Relaxed structures: Pm-3m MgPd(100) on I41/amd ScPO4(110)

8 cells of MgPd(100) on 3 of ScPO4(110), with [01-1] along [1-10]; the film is strained by +4.4% and −2.1% in the plane and −1.0% along its normal. The learned potential PET-MAD placed the film on the substrate, for up to three pairs of terminations. DFT then relaxed up to 6 Å on each side of the interface, with the rest of the substrate held and the rest of the film rigid, and the same atoms of each slab alone.

The interface (32 Mg, 96 O, 24 P, 32 Pd and 24 Sc atoms), relaxed in r2SCAN+rVV10:
208
Lattice="-7.8709 4.9168 0 -0.6718 -9.8337 0 0 0 44.8" pbc="T T F"
O -1.841 -6.063 7.05
O -4.241 -1.146 7.05
O -6.64 3.771 7.05
O -1.89 -8.693 7.059
O -4.29 -3.776 7.059
O -6.689 1.14 7.059
P -1.872 -7.376 7.842
P -4.271 -2.459 7.842
P -6.671 2.458 7.842
Sc -5.809 -4.919 8.077
Sc -0.338 -4.919 8.077
Sc -2.737 -0.003 8.077
O -3.15 -7.647 8.729
O -0.602 -7.097 8.741
O -5.55 -2.731 8.729
O -3.001 -2.18 8.741
O -7.949 2.186 8.729
O -5.401 2.737 8.741
O -4.317 -5.267 9.471
O -7.303 -4.564 9.463
O -1.831 -4.564 9.463
O -6.717 -0.35 9.471
O -1.246 -0.35 9.471
O -4.231 0.353 9.463
P -3.072 -4.916 10.301
Sc -7.007 -2.458 10.252
Sc -1.536 -2.458 10.252
P -5.472 0.001 10.301
P -0.001 0.001 10.301
Sc -3.936 2.459 10.252
O -0.852 -8.563 11.134
O -2.889 -6.189 11.13
O -3.251 -3.646 11.134
O -5.289 -1.273 11.13
O -5.651 1.271 11.134
O -7.689 3.644 11.13
O -5.618 -6.188 11.76
O -5.994 -3.648 11.758
O -0.523 -3.648 11.758
O -8.018 -1.271 11.76
O -2.547 -1.271 11.76
O -2.922 1.269 11.758
Sc -1.872 -7.375 12.603
P -5.807 -4.917 12.603
P -0.336 -4.917 12.603
Sc -4.271 -2.458 12.603
P -2.736 0 12.603
Sc -6.671 2.458 12.603
O -7.033 -5.297 13.442
O -1.562 -5.297 13.442
O -4.581 -4.537 13.442
O -3.962 -0.38 13.442
O -6.981 0.38 13.442
O -1.509 0.38 13.442
O -3.381 -6.995 14.085
O -8.233 -2.838 14.085
O -2.762 -2.838 14.085
O -5.781 -2.078 14.085
O -0.309 -2.078 14.085
O -5.162 2.078 14.085
Sc -3.071 -4.917 14.923
P -7.007 -2.458 14.923
P -1.536 -2.458 14.923
Sc -5.471 0 14.923
Sc 0 0 14.923
P -3.935 2.458 14.923
O -4.804 -6.107 15.762
O -6.811 -3.727 15.762
O -1.339 -3.727 15.762
O -7.203 -1.19 15.762
O -1.732 -1.19 15.762
O -3.739 1.19 15.762
O -1.675 -8.644 16.405
O -2.068 -6.107 16.405
O -4.075 -3.727 16.405
O -4.468 -1.19 16.405
O -6.475 1.19 16.405
O -6.867 3.727 16.405
P -1.872 -7.375 17.243
Sc -5.807 -4.917 17.243
Sc -0.336 -4.917 17.243
P -4.271 -2.458 17.243
Sc -2.736 0 17.243
P -6.671 2.458 17.243
O -3.098 -7.755 18.082
O -0.645 -6.995 18.082
O -5.498 -2.838 18.082
O -3.045 -2.078 18.082
O -7.897 2.078 18.082
O -5.445 2.838 18.082
O -4.298 -5.297 18.725
O -7.316 -4.537 18.725
O -1.845 -4.537 18.725
O -6.697 -0.38 18.725
O -1.226 -0.38 18.725
O -4.245 0.38 18.725
P -3.071 -4.917 19.564
Sc -7.007 -2.458 19.564
Sc -1.536 -2.458 19.564
P -5.471 0 19.564
P 0 0 19.564
Sc -3.935 2.458 19.564
O -0.864 -8.563 20.409
O -2.872 -6.182 20.413
O -3.262 -3.637 20.394
O -5.271 -1.274 20.398
O -5.672 1.264 20.414
O -7.685 3.639 20.4
O -5.622 -6.199 21.015
O -6.018 -3.651 21.012
O -2.921 1.284 21.048
O -0.537 -3.649 21.076
O -7.994 -1.279 21.075
O -2.528 -1.259 21.056
P -5.822 -4.924 21.844
Sc -1.855 -7.38 21.916
Sc -4.263 -2.452 21.869
P -8.203 -0.007 21.912
P -2.726 0.016 21.893
Sc -6.702 2.459 21.904
O -7.051 -5.316 22.68
O -1.558 -5.321 22.746
O -4.593 -4.533 22.675
O -3.945 -0.359 22.742
O -1.503 0.407 22.737
O -6.998 0.386 22.778
O -5.739 -2.067 23.315
O -3.382 -6.987 23.393
O -2.804 -2.846 23.377
O -5.204 2.104 23.365
O -8.216 -2.824 23.5
O -0.333 -2.095 23.512
Sc -3.105 -4.91 24.11
P -4.656 -7.306 24.216
Sc -8.52 -4.923 24.168
P -6.883 -2.538 24.247
Sc -5.453 0.011 24.175
P -1.621 -2.451 24.307
O -4.837 -6.007 25.009
O -6.608 -3.851 24.971
O -1.505 -3.744 25.148
O -1.893 -1.188 25.127
O -3.828 1.301 25.126
O -6.957 -1.315 25.188
Mg -5.532 -4.758 26.649
Mg -2.986 -1.082 26.969
Mg -2.169 -4.126 27.102
Mg -6.284 -1.568 27.108
Mg -3.9 1.946 27.083
Mg -1.474 -7.237 27.208
Mg -7.026 1.495 27.219
Mg -7.874 4.495 27.26
Pd -4.291 -2.95 28.356
Pd -3.471 -5.941 28.492
Pd -7.325 -3.473 28.64
Pd -5.031 0.155 28.559
Pd -5.798 3.339 28.555
Pd -1.139 -2.292 28.713
Pd -8.185 -0.417 28.698
Pd -1.994 0.764 28.654
Mg -5.371 -4.698 30.131
Mg -3.137 -1.103 30.142
Mg -1.484 -7.199 30.207
Mg -2.321 -4.136 30.178
Mg -6.194 -1.654 30.183
Mg -6.991 1.446 30.203
Mg -3.914 2.048 30.159
Mg -7.837 4.497 30.223
Pd -3.446 -5.961 31.727
Pd -7.355 -3.493 31.741
Pd -4.253 -2.895 31.736
Pd -1.137 -2.283 31.744
Pd -8.185 -0.42 31.737
Pd -5.05 0.189 31.72
Pd -1.965 0.782 31.729
Pd -5.864 3.286 31.73
Mg -1.466 -7.188 33.278
Mg -5.401 -4.73 33.278
Mg -2.282 -4.115 33.278
Mg -6.217 -1.656 33.278
Mg -3.098 -1.042 33.278
Mg -7.033 1.417 33.278
Mg -3.914 2.031 33.278
Mg -7.849 4.49 33.278
Pd -3.431 -5.959 34.794
Pd -7.367 -3.5 34.794
Pd -4.247 -2.886 34.794
Pd -1.127 -2.271 34.794
Pd -8.182 -0.427 34.794
Pd -5.063 0.187 34.794
Pd -1.943 0.802 34.794
Pd -5.879 3.26 34.794
Mg -1.465 -7.189 36.387
Mg -5.401 -4.731 36.387
Mg -2.281 -4.116 36.387
Mg -6.217 -1.658 36.387
Mg -3.097 -1.043 36.387
Mg -7.033 1.415 36.387
Mg -3.913 2.03 36.387
Mg -7.849 4.488 36.387
Pd -3.434 -5.96 37.758
Pd -7.369 -3.502 37.758
Pd -4.25 -2.887 37.758
Pd -1.13 -2.272 37.758
Pd -8.185 -0.429 37.758
Pd -5.066 0.186 37.758
Pd -1.946 0.801 37.758
Pd -5.881 3.259 37.758

The strained slab of Pm-3m MgPd(100) alone (32 Mg and 32 Pd atoms), relaxed in r2SCAN+rVV10:
64
Lattice="-7.8709 4.9168 0 -0.6718 -9.8337 0 0 0 24" pbc="T T F"
Mg -1.47 -7.183 6.701
Mg -5.405 -4.726 6.701
Mg -2.285 -4.11 6.701
Mg -6.221 -1.652 6.701
Mg -3.102 -1.037 6.701
Mg -7.037 1.421 6.7
Mg -3.917 2.035 6.701
Mg -7.853 4.494 6.701
Pd -3.436 -5.955 8.142
Pd -7.372 -3.496 8.142
Pd -4.252 -2.882 8.142
Pd -1.133 -2.267 8.143
Pd -8.188 -0.423 8.142
Pd -5.069 0.191 8.142
Pd -1.948 0.806 8.143
Pd -5.884 3.264 8.143
Mg -1.468 -7.184 9.734
Mg -5.404 -4.726 9.734
Mg -2.284 -4.112 9.734
Mg -6.22 -1.653 9.734
Mg -3.1 -1.039 9.734
Mg -7.036 1.42 9.734
Mg -3.916 2.034 9.734
Mg -7.851 4.493 9.735
Pd -3.436 -5.956 11.271
Pd -7.372 -3.497 11.272
Pd -4.252 -2.883 11.272
Pd -1.133 -2.268 11.271
Pd -8.188 -0.424 11.271
Pd -5.068 0.19 11.271
Pd -1.948 0.805 11.271
Pd -5.883 3.263 11.271
Mg -1.469 -7.185 12.824
Mg -5.404 -4.727 12.824
Mg -2.285 -4.112 12.824
Mg -6.22 -1.654 12.824
Mg -3.1 -1.039 12.824
Mg -7.036 1.419 12.824
Mg -3.916 2.034 12.824
Mg -7.852 4.492 12.824
Pd -3.434 -5.956 14.34
Pd -7.369 -3.498 14.34
Pd -4.25 -2.883 14.34
Pd -1.13 -2.269 14.34
Pd -8.185 -0.425 14.34
Pd -5.066 0.19 14.34
Pd -1.946 0.804 14.34
Pd -5.881 3.263 14.34
Mg -1.468 -7.187 15.934
Mg -5.404 -4.728 15.934
Mg -2.284 -4.114 15.934
Mg -6.219 -1.655 15.934
Mg -3.1 -1.041 15.934
Mg -7.035 1.418 15.934
Mg -3.916 2.032 15.934
Mg -7.851 4.491 15.934
Pd -3.436 -5.957 17.305
Pd -7.372 -3.499 17.305
Pd -4.252 -2.884 17.305
Pd -1.133 -2.27 17.305
Pd -8.188 -0.426 17.305
Pd -5.068 0.189 17.305
Pd -1.949 0.803 17.305
Pd -5.884 3.262 17.305

The interface (32 Mg, 96 O, 24 P, 32 Pd and 24 Sc atoms), relaxed in r2SCAN+rVV10:
208
Lattice="-7.8709 4.9168 0 -0.6718 -9.8337 0 0 0 44.8" pbc="T T F"
O -1.89 -8.693 7.066
O -1.841 -6.063 7.058
O -4.29 -3.776 7.066
O -4.241 -1.146 7.058
O -6.689 1.14 7.066
O -6.64 3.771 7.058
P -1.872 -7.376 7.85
P -4.271 -2.459 7.85
P -6.671 2.458 7.85
Sc -5.809 -4.919 8.085
Sc -0.338 -4.919 8.085
Sc -2.737 -0.003 8.085
O -3.15 -7.647 8.737
O -0.602 -7.097 8.749
O -5.55 -2.731 8.737
O -3.001 -2.18 8.749
O -7.949 2.186 8.737
O -5.401 2.737 8.749
O -4.317 -5.267 9.479
O -7.303 -4.564 9.471
O -1.831 -4.564 9.471
O -6.717 -0.35 9.479
O -1.246 -0.35 9.479
O -4.231 0.353 9.471
P -3.072 -4.916 10.309
Sc -7.007 -2.458 10.26
Sc -1.536 -2.458 10.26
P -5.472 0.001 10.309
P -0.001 0.001 10.309
Sc -3.936 2.459 10.26
O -0.852 -8.563 11.142
O -2.889 -6.189 11.137
O -3.251 -3.646 11.142
O -5.289 -1.273 11.137
O -5.651 1.271 11.142
O -7.689 3.644 11.137
O -5.618 -6.188 11.768
O -5.994 -3.648 11.766
O -0.523 -3.648 11.766
O -8.018 -1.271 11.768
O -2.547 -1.271 11.768
O -2.922 1.269 11.766
Sc -1.872 -7.375 12.611
P -5.807 -4.917 12.611
P -0.336 -4.917 12.611
Sc -4.271 -2.458 12.611
P -2.736 0 12.611
Sc -6.671 2.458 12.611
O -7.033 -5.297 13.45
O -1.562 -5.297 13.45
O -4.581 -4.537 13.45
O -3.962 -0.38 13.45
O -6.981 0.38 13.45
O -1.509 0.38 13.45
O -3.381 -6.995 14.092
O -8.233 -2.838 14.092
O -2.762 -2.838 14.092
O -5.781 -2.078 14.092
O -0.309 -2.078 14.092
O -5.162 2.078 14.092
Sc -3.071 -4.917 14.931
P -7.007 -2.458 14.931
P -1.536 -2.458 14.931
Sc -5.471 0 14.931
Sc 0 0 14.931
P -3.935 2.458 14.931
O -4.804 -6.107 15.77
O -6.811 -3.727 15.77
O -1.339 -3.727 15.77
O -7.203 -1.19 15.77
O -1.732 -1.19 15.77
O -3.739 1.19 15.77
O -1.675 -8.644 16.413
O -2.068 -6.107 16.413
O -4.075 -3.727 16.413
O -4.468 -1.19 16.413
O -6.475 1.19 16.413
O -6.867 3.727 16.413
P -1.872 -7.375 17.251
Sc -5.807 -4.917 17.251
Sc -0.336 -4.917 17.251
P -4.271 -2.458 17.251
Sc -2.736 0 17.251
P -6.671 2.458 17.251
O -3.098 -7.755 18.09
O -0.645 -6.995 18.09
O -5.498 -2.838 18.09
O -3.045 -2.078 18.09
O -7.897 2.078 18.09
O -5.445 2.838 18.09
O -4.298 -5.297 18.733
O -7.316 -4.537 18.733
O -1.845 -4.537 18.733
O -6.697 -0.38 18.733
O -1.226 -0.38 18.733
O -4.245 0.38 18.733
P -3.071 -4.917 19.571
Sc -7.007 -2.458 19.571
Sc -1.536 -2.458 19.571
P -5.471 0 19.571
P 0 0 19.571
Sc -3.935 2.458 19.571
O -0.863 -8.563 20.416
O -2.877 -6.187 20.416
O -3.264 -3.641 20.407
O -5.274 -1.274 20.406
O -5.666 1.266 20.422
O -7.683 3.642 20.41
O -5.631 -6.193 21.043
O -6.02 -3.647 21.036
O -0.529 -3.648 21.062
O -7.994 -1.278 21.066
O -2.533 -1.268 21.067
O -2.917 1.273 21.06
Sc -1.855 -7.394 21.908
P -5.832 -4.918 21.874
Sc -4.277 -2.451 21.873
P -8.205 -0.005 21.895
P -2.721 0.005 21.908
Sc -6.695 2.469 21.903
O -7.067 -5.296 22.71
O -1.577 -5.307 22.712
O -4.591 -4.537 22.696
O -3.964 -0.363 22.738
O -1.491 0.38 22.75
O -6.989 0.383 22.754
O -5.747 -2.083 23.343
O -3.356 -7.024 23.386
O -2.819 -2.837 23.368
O -5.211 2.135 23.396
O -8.274 -2.778 23.476
O -0.301 -2.119 23.459
Sc -3.091 -4.92 24.096
P -4.624 -7.337 24.234
Sc -8.512 -4.93 24.25
Sc -5.477 0.014 24.158
P -6.951 -2.49 24.251
P -1.589 -2.471 24.259
O -4.71 -6.016 25.009
O -6.768 -3.8 24.999
O -1.49 -3.807 25.03
O -6.999 -1.203 25.115
O -1.795 -1.19 25.059
O -3.841 1.204 25.059
Pd -7.562 4.251 26.991
Pd -1.216 -7.451 27.087
Pd -5.154 -5.032 27.068
Pd -2.002 -4.287 27.14
Pd -6.032 -1.768 27.15
Pd -2.782 -1.234 27.149
Pd -6.733 1.224 27.08
Pd -3.637 1.698 27.219
Mg -4.034 -3.102 28.428
Mg -3.174 -6.184 28.467
Mg -7.103 -3.761 28.46
Mg -0.83 -2.454 28.518
Mg -7.96 -0.624 28.509
Mg -1.626 0.573 28.534
Mg -5.622 3.023 28.513
Mg -4.813 -0.059 28.564
Pd -5.145 -4.945 30.037
Pd -2.045 -4.326 30.033
Pd -1.186 -7.41 30.073
Pd -5.987 -1.889 30.056
Pd -2.839 -1.282 30.053
Pd -6.782 1.196 30.09
Pd -3.638 1.811 30.072
Pd -7.572 4.265 30.107
Mg -3.171 -6.177 31.595
Mg -7.108 -3.724 31.608
Mg -3.999 -3.109 31.593
Mg -0.878 -2.496 31.605
Mg -7.937 -0.646 31.607
Mg -4.807 -0.04 31.607
Mg -1.688 0.576 31.605
Mg -5.612 3.039 31.604
Pd -1.208 -7.411 33.148
Pd -5.144 -4.952 33.148
Pd -2.024 -4.338 33.148
Pd -5.96 -1.879 33.148
Pd -2.84 -1.265 33.148
Pd -6.776 1.194 33.148
Pd -3.656 1.808 33.148
Pd -7.592 4.267 33.148
Mg -3.175 -6.183 34.69
Mg -7.111 -3.725 34.69
Mg -3.991 -3.11 34.69
Mg -0.872 -2.495 34.69
Mg -7.927 -0.652 34.69
Mg -4.807 -0.037 34.69
Mg -1.688 0.578 34.69
Mg -5.623 3.036 34.69
Pd -1.208 -7.411 36.285
Pd -5.144 -4.952 36.285
Pd -2.024 -4.338 36.285
Pd -5.96 -1.879 36.285
Pd -2.84 -1.265 36.285
Pd -6.776 1.194 36.285
Pd -3.656 1.808 36.285
Pd -7.591 4.267 36.285
Mg -3.18 -6.18 37.735
Mg -7.116 -3.722 37.735
Mg -3.996 -3.107 37.735
Mg -0.876 -2.492 37.735
Mg -7.931 -0.648 37.735
Mg -4.812 -0.034 37.735
Mg -1.692 0.581 37.735
Mg -5.628 3.039 37.735

The strained slab of Pm-3m MgPd(100) alone (32 Mg and 32 Pd atoms), relaxed in r2SCAN+rVV10:
64
Lattice="-7.8709 4.9168 0 -0.6718 -9.8337 0 0 0 24" pbc="T T F"
Pd -1.248 -7.407 6.677
Pd -5.183 -4.948 6.677
Pd -2.064 -4.334 6.677
Pd -5.999 -1.875 6.677
Pd -2.88 -1.261 6.677
Pd -6.815 1.198 6.677
Pd -3.695 1.812 6.677
Pd -7.631 4.271 6.677
Mg -3.215 -6.178 8.043
Mg -7.151 -3.719 8.043
Mg -4.031 -3.105 8.043
Mg -0.912 -2.49 8.043
Mg -7.967 -0.646 8.043
Mg -4.847 -0.031 8.043
Mg -1.728 0.583 8.043
Mg -5.663 3.042 8.043
Pd -1.247 -7.407 9.635
Pd -5.183 -4.948 9.635
Pd -2.063 -4.334 9.635
Pd -5.998 -1.875 9.635
Pd -2.879 -1.261 9.635
Pd -6.814 1.198 9.635
Pd -3.695 1.812 9.635
Pd -7.63 4.271 9.635
Mg -3.215 -6.178 11.17
Mg -7.151 -3.719 11.17
Mg -4.031 -3.105 11.17
Mg -0.911 -2.49 11.17
Mg -7.966 -0.646 11.17
Mg -4.847 -0.032 11.17
Mg -1.727 0.583 11.17
Mg -5.663 3.041 11.17
Pd -1.247 -7.407 12.716
Pd -5.183 -4.948 12.716
Pd -2.063 -4.334 12.716
Pd -5.998 -1.875 12.716
Pd -2.879 -1.261 12.716
Pd -6.814 1.198 12.716
Pd -3.695 1.812 12.716
Pd -7.63 4.271 12.716
Mg -3.214 -6.179 14.258
Mg -7.149 -3.721 14.258
Mg -4.03 -3.106 14.258
Mg -0.91 -2.492 14.258
Mg -7.965 -0.648 14.258
Mg -4.846 -0.033 14.258
Mg -1.726 0.581 14.258
Mg -5.661 3.04 14.258
Pd -1.247 -7.407 15.853
Pd -5.182 -4.949 15.853
Pd -2.063 -4.334 15.853
Pd -5.998 -1.875 15.853
Pd -2.879 -1.261 15.853
Pd -6.814 1.197 15.853
Pd -3.695 1.812 15.853
Pd -7.63 4.271 15.853
Mg -3.219 -6.176 17.303
Mg -7.154 -3.718 17.303
Mg -4.035 -3.103 17.303
Mg -0.915 -2.489 17.303
Mg -7.97 -0.645 17.303
Mg -4.85 -0.03 17.303
Mg -1.731 0.584 17.303
Mg -5.666 3.043 17.303
